Relaxed surfaces of Nb2Hf4Ba7NO18 (I4/mmm)

Miller indices refer to the conventional cell with roughly a = 4.1 Å, c = 55.1 Å. A slab's termination, or an adsorbate's site, needn't be the most stable one. Unless it was free, the lattice is the bulk crystal's, which may come from another functional.

A (001) slab (7 Ba, 4 Hf, 1 N, 2 Nb and 18 O atoms, net moment 0.5 μB), relaxed in r2SCAN:
32
Lattice="4.1508 0 0 0 4.1508 0 0 0 40.7676" pbc="T T F"
O 0 0 7.921
Ba 2.075 2.075 8.032
Hf 0 0 9.961
O 2.075 0 9.986
O 0 2.075 9.986
O 0 0 12.102
Ba 2.075 2.075 12.123
Hf 0 0 14.193
O 2.075 0 14.195
O 0 2.075 14.195
O 0 0 16.294
Ba 2.075 2.075 16.278
O 2.075 0 18.319
O 0 2.075 18.319
Nb 0 0 18.403
N 0 0 20.384
Ba 2.075 2.075 20.384
Nb 0 0 22.364
O 2.075 0 22.449
O 0 2.075 22.449
O 0 0 24.473
Ba 2.075 2.075 24.489
Hf 0 0 26.575
O 2.075 0 26.573
O 0 2.075 26.573
Ba 2.075 2.075 28.644
O 0 0 28.665
Hf 0 0 30.807
O 2.075 0 30.781
O 0 2.075 30.781
Ba 2.075 2.075 32.735
O 0 0 32.847
